Relaxed structures: P-6m2 WC(11-20) on P2/c ScTaO4(010)

5 cells of WC(11-20) on 3 of ScTaO4(010), with [1-100] along [001]; the film is strained by +2.9% and +0.3% in the plane and −0.9% along its normal. The learned potential PET-MAD placed the film on the substrate, for up to three pairs of terminations. DFT then relaxed up to 6 Å on each side of the interface, with the rest of the substrate held and the rest of the film rigid, and the same atoms of each slab alone.

The interface (40 C, 96 O, 24 Sc, 24 Ta and 40 W atoms), relaxed in r2SCAN+rVV10:
224
Lattice="0.1299 5.1068 0 -14.4101 0 0 0 0 46.08" pbc="T T F"
O -10.849 0.28 6.546
O -6.046 0.28 6.546
O -1.242 0.28 6.546
O -13.118 2.287 6.545
O -8.315 2.287 6.545
O -3.511 2.287 6.545
Sc -9.517 3.837 7.155
Sc -4.713 3.837 7.155
Sc 0.09 3.837 7.155
Ta -11.986 1.281 7.633
Ta -7.182 1.281 7.633
Ta -2.379 1.281 7.633
O -10.867 2.829 8.165
O -6.064 2.829 8.165
O -1.26 2.829 8.165
O -12.97 4.843 8.17
O -8.166 4.843 8.17
O -3.363 4.843 8.17
O -10.941 0.292 9.319
O -6.137 0.292 9.319
O -1.334 0.292 9.319
O -13.021 2.269 9.317
O -8.217 2.269 9.317
O -3.414 2.269 9.317
Ta -11.911 3.831 9.777
Ta -7.108 3.831 9.777
Ta -2.304 3.831 9.777
Sc -9.574 1.276 10.536
Sc -4.771 1.276 10.536
Sc 0.033 1.276 10.536
O -10.668 3.024 10.933
O -5.864 3.024 10.933
O -1.061 3.024 10.933
O -13.157 4.637 10.934
O -8.354 4.637 10.934
O -3.55 4.637 10.934
O -10.729 0.482 12.211
O -5.926 0.482 12.211
O -1.123 0.482 12.211
O -13.223 2.072 12.211
O -8.419 2.072 12.211
O -3.616 2.072 12.211
Sc -9.509 3.83 12.566
Sc -4.706 3.83 12.566
Sc 0.097 3.83 12.566
Ta -11.976 1.277 13.391
Ta -7.173 1.277 13.391
Ta -2.369 1.277 13.391
O -10.887 2.881 13.799
O -6.084 2.881 13.799
O -1.281 2.881 13.799
O -12.934 4.779 13.799
O -8.131 4.779 13.799
O -3.328 4.779 13.799
O -10.952 0.328 14.996
O -6.149 0.328 14.996
O -1.346 0.328 14.996
O -12.999 2.226 14.996
O -8.196 2.226 14.996
O -3.393 2.226 14.996
Ta -11.911 3.83 15.405
Ta -7.108 3.83 15.405
Ta -2.304 3.83 15.405
Sc -9.574 1.277 16.23
Sc -4.771 1.277 16.23
Sc 0.033 1.277 16.23
O -10.664 3.035 16.585
O -5.861 3.035 16.585
O -1.058 3.035 16.585
O -13.158 4.625 16.585
O -8.354 4.625 16.585
O -3.551 4.625 16.585
O -10.729 0.482 17.886
O -5.926 0.482 17.886
O -1.123 0.482 17.886
O -13.223 2.072 17.886
O -8.419 2.072 17.886
O -3.616 2.072 17.886
Sc -9.509 3.83 18.242
Sc -4.706 3.83 18.242
Sc 0.097 3.83 18.242
Ta -11.976 1.277 19.066
Ta -7.173 1.277 19.066
Ta -2.369 1.277 19.066
O -10.887 2.881 19.475
O -6.084 2.881 19.475
O -1.281 2.881 19.475
O -12.934 4.779 19.475
O -8.131 4.779 19.475
O -3.328 4.779 19.475
O -10.952 0.328 20.672
O -6.149 0.328 20.672
O -1.346 0.328 20.672
O -12.999 2.226 20.672
O -8.196 2.226 20.672
O -3.393 2.226 20.672
Ta -11.911 3.83 21.081
Ta -7.108 3.83 21.081
Ta -2.304 3.83 21.081
Sc -9.574 1.277 21.905
Sc -4.771 1.277 21.905
Sc 0.033 1.277 21.905
O -10.664 3.035 22.261
O -5.861 3.035 22.261
O -1.058 3.035 22.261
O -13.158 4.625 22.261
O -8.354 4.625 22.261
O -3.551 4.625 22.261
O -5.952 0.437 23.547
O -10.753 0.487 23.527
O -8.453 2.061 23.544
O -1.124 0.491 23.593
O -3.634 2.036 23.586
O -13.23 2.105 23.582
Sc -9.524 3.829 23.836
Sc -4.635 3.825 23.929
Sc 0.04 3.837 23.937
Ta -7.192 1.238 24.709
Ta -11.932 1.34 24.734
Ta -2.374 1.271 24.81
O -6.132 2.856 25.037
O -1.332 2.908 25.103
O -10.867 2.968 25.134
O -8.225 4.758 25.116
O -3.368 4.792 25.232
O -12.972 4.862 25.238
O -6.255 0.344 26.317
O -10.903 0.452 26.267
O -1.371 0.333 26.435
O -8.28 2.149 26.35
O -12.856 2.232 26.385
O -3.385 2.234 26.382
Ta -7.199 3.747 26.535
Ta -11.869 3.926 26.645
Ta -2.271 3.816 26.89
Sc -4.779 1.24 27.515
Sc -14.206 1.173 27.582
O -0.714 2.927 27.565
O -5.853 3.046 27.659
Sc -9.518 0.874 27.864
O -13.131 4.444 28.043
O -3.705 4.62 27.968
O -10.569 3.956 28.12
O -8.041 4.33 28.165
C -10.655 1.772 29.614
C -7.884 1.831 29.616
C -13.524 1.882 29.619
W -12.079 3.392 29.593
W -9.233 3.387 29.641
W -6.373 3.378 29.607
W -3.395 3.393 29.617
W -0.607 3.432 29.555
C -4.866 1.862 29.683
C -2.062 1.896 29.742
W -12.167 0.882 30.948
W -6.401 0.9 30.933
W -0.638 0.921 30.932
W -9.285 0.886 30.986
W -3.518 0.907 30.994
C -13.521 4.303 30.951
C -10.655 4.286 31.007
C -7.757 4.295 31.003
C -4.915 4.303 30.952
C -1.984 4.312 30.98
C -13.589 1.741 32.413
C -10.713 1.733 32.43
C -7.815 1.738 32.427
C -4.944 1.739 32.425
C -2.048 1.745 32.427
W -12.106 3.445 32.423
W -9.223 3.44 32.444
W -6.338 3.444 32.436
W -3.457 3.444 32.43
W -0.571 3.446 32.43
W -12.169 0.886 33.856
W -9.286 0.884 33.866
W -6.404 0.884 33.86
W -3.52 0.887 33.863
W -0.637 0.884 33.858
C -13.524 4.296 33.868
C -10.646 4.297 33.879
C -7.758 4.295 33.877
C -4.873 4.299 33.873
C -1.994 4.297 33.874
C -13.591 1.735 35.308
C -10.709 1.735 35.308
C -7.827 1.735 35.308
C -4.945 1.735 35.308
C -2.063 1.735 35.308
W -12.101 3.438 35.314
W -9.219 3.438 35.314
W -6.337 3.438 35.314
W -3.455 3.438 35.314
W -0.573 3.438 35.314
W -12.167 0.898 36.741
W -9.285 0.898 36.741
W -6.403 0.898 36.741
W -3.521 0.898 36.741
W -0.639 0.898 36.741
C -13.524 4.29 36.745
C -10.642 4.29 36.745
C -7.76 4.29 36.745
C -4.878 4.29 36.745
C -1.996 4.29 36.745
C -13.596 1.755 38.2
C -10.714 1.755 38.2
C -7.832 1.755 38.2
C -4.95 1.755 38.2
C -2.068 1.755 38.2
W -12.102 3.443 38.235
W -9.22 3.443 38.235
W -6.338 3.443 38.235
W -3.456 3.443 38.235
W -0.574 3.443 38.235
W -12.181 0.77 39.492
W -9.299 0.77 39.492
W -6.417 0.77 39.492
W -3.534 0.77 39.492
W -0.652 0.77 39.492
C -13.511 4.426 39.489
C -10.629 4.426 39.489
C -7.747 4.426 39.489
C -4.865 4.426 39.489
C -1.983 4.426 39.489

The strained slab of P-6m2 WC(11-20) alone (40 C and 40 W atoms), relaxed in r2SCAN+rVV10:
80
Lattice="0.1299 5.1068 0 -14.4101 0 0 0 0 23.04" pbc="T T F"
C -13.635 1.924 6.641
C -10.753 1.924 6.642
C -7.871 1.924 6.642
C -4.989 1.924 6.642
C -2.107 1.924 6.642
W -12.182 3.378 6.592
W -9.3 3.378 6.592
W -6.418 3.378 6.592
W -3.536 3.378 6.592
W -0.654 3.378 6.592
W -12.227 0.934 7.91
W -9.345 0.934 7.91
W -6.463 0.934 7.91
W -3.581 0.934 7.91
W -0.699 0.934 7.91
C -13.59 4.36 7.903
C -10.708 4.36 7.903
C -7.826 4.36 7.903
C -4.944 4.36 7.903
C -2.062 4.36 7.903
C -13.647 1.784 9.367
C -10.765 1.784 9.367
C -7.883 1.784 9.367
C -5.001 1.784 9.367
C -2.119 1.784 9.367
W -12.166 3.485 9.365
W -9.284 3.485 9.365
W -6.402 3.485 9.365
W -3.52 3.485 9.365
W -0.638 3.485 9.365
W -12.229 0.926 10.797
W -9.347 0.926 10.797
W -6.465 0.926 10.797
W -3.583 0.926 10.797
W -0.701 0.926 10.797
C -13.585 4.337 10.809
C -10.703 4.337 10.809
C -7.821 4.337 10.809
C -4.939 4.337 10.809
C -2.057 4.337 10.809
C -13.652 1.778 12.243
C -10.77 1.778 12.243
C -7.888 1.778 12.243
C -5.006 1.778 12.243
C -2.124 1.778 12.243
W -12.163 3.481 12.25
W -9.281 3.481 12.25
W -6.399 3.481 12.25
W -3.517 3.481 12.25
W -0.635 3.481 12.25
W -12.229 0.941 13.676
W -9.347 0.941 13.676
W -6.465 0.941 13.676
W -3.583 0.941 13.676
W -0.701 0.941 13.676
C -13.586 4.333 13.681
C -10.704 4.333 13.681
C -7.822 4.333 13.681
C -4.94 4.333 13.681
C -2.058 4.333 13.681
C -13.657 1.798 15.136
C -10.775 1.798 15.136
C -7.893 1.798 15.136
C -5.011 1.798 15.136
C -2.129 1.798 15.136
W -12.164 3.486 15.17
W -9.282 3.486 15.17
W -6.399 3.486 15.17
W -3.518 3.486 15.17
W -0.635 3.486 15.17
W -12.242 0.813 16.427
W -9.36 0.813 16.427
W -6.478 0.813 16.427
W -3.596 0.813 16.427
W -0.714 0.813 16.427
C -13.572 4.468 16.425
C -10.69 4.468 16.425
C -7.808 4.468 16.425
C -4.926 4.468 16.425
C -2.044 4.468 16.425
